Relaxed surfaces of GaRhNi8 (Cmmm)

Miller indices refer to the conventional cell with roughly a = 3.5 Å, b = 18.2 Å, c = 3.5 Å. A slab's termination, or an adsorbate's site, needn't be the most stable one. Unless it was free, the lattice is the bulk crystal's, which may come from another functional.

A (010) slab (1 Ga, 8 Ni and 1 Rh atoms, net moment 5.5 μB), relaxed in RPBE with the first 2 atoms held:
10
Lattice="3.5952 0 0 0 3.6115 0 0 0 21.5294" pbc="T T F"
Ni 0 0 10.882
Ni 1.798 1.806 10.871
Ga 0 0 7.133
Rh 1.798 1.806 7.225
Ni 1.798 0 9.134
Ni 0 1.806 9.135
Ni 1.798 0 12.636
Ni 0 1.806 12.636
Ni 0 0 14.306
Ni 1.798 1.806 14.317

A (010) slab with O added as an adsorbate (2 Ga, 16 Ni, 1 O and 2 Rh atoms, net moment 11 μB), relaxed in RPBE with the first 12 atoms held:
21
Lattice="3.5952 3.6115 0 -3.5952 3.6115 0 0 0 21.5294" pbc="T T F"
Ga 0 0 5.883
Ga 0 3.612 5.883
Rh -1.798 1.806 5.975
Rh 1.798 1.806 5.975
Ni 0 1.806 7.885
Ni -1.798 3.612 7.884
Ni 1.798 3.612 7.884
Ni 0 5.417 7.885
Ni 0 0 9.632
Ni -1.798 1.806 9.621
Ni 1.798 1.806 9.621
Ni 0 3.612 9.632
Ni 0 1.806 11.289
Ni -1.798 3.612 11.376
Ni 1.798 3.612 11.376
Ni 0 5.417 11.45
Ni 0 0.024 13.117
Ni -1.779 1.806 13.127
Ni 1.779 1.806 13.127
Ni 0 3.587 13.117
O 0 1.806 13.978

A (010) slab with OH added as an adsorbate (2 Ga, 1 H, 16 Ni, 1 O and 2 Rh atoms, net moment 11.3 μB), relaxed in RPBE with the first 12 atoms held:
22
Lattice="3.5952 3.6115 0 -3.5952 3.6115 0 0 0 21.5294" pbc="T T F"
Ga 0 0 5.883
Ga 0 3.612 5.883
Rh -1.798 1.806 5.975
Rh 1.798 1.806 5.975
Ni 0 1.806 7.885
Ni -1.798 3.612 7.884
Ni 1.798 3.612 7.884
Ni 0 5.417 7.885
Ni 0 0 9.632
Ni -1.798 1.806 9.621
Ni 1.798 1.806 9.621
Ni 0 3.612 9.632
Ni 0.024 1.785 11.389
Ni -1.819 3.632 11.381
Ni 1.807 3.607 11.376
Ni -0.01 5.429 11.376
Ni -1.786 1.826 13.001
Ni -0.017 3.604 12.996
Ni -3.571 3.626 13.181
Ni -1.808 5.396 13.189
O 2.639 2.773 14.641
H -0.366 5.802 15.151

A (010) slab with OH added as an adsorbate (2 Ga, 1 H, 16 Ni, 1 O and 2 Rh atoms, net moment 11.6 μB), relaxed in RPBE with the first 12 atoms held:
22
Lattice="3.5952 3.6115 0 -3.5952 3.6115 0 0 0 21.5294" pbc="T T F"
Ga 0 0 5.883
Ga 0 3.612 5.883
Rh -1.798 1.806 5.975
Rh 1.798 1.806 5.975
Ni 0 1.806 7.885
Ni -1.798 3.612 7.884
Ni 1.798 3.612 7.884
Ni 0 5.417 7.885
Ni 0 0 9.632
Ni -1.798 1.806 9.621
Ni 1.798 1.806 9.621
Ni 0 3.612 9.632
Ni 0 1.806 11.326
Ni -1.798 3.612 11.374
Ni 1.798 3.612 11.374
Ni 0 5.417 11.454
Ni 0 3.628 13.099
Ni -1.785 5.418 13.107
Ni 1.785 5.418 13.107
Ni 0 7.207 13.102
O 0 1.8 14.272
H 0 1.796 15.247
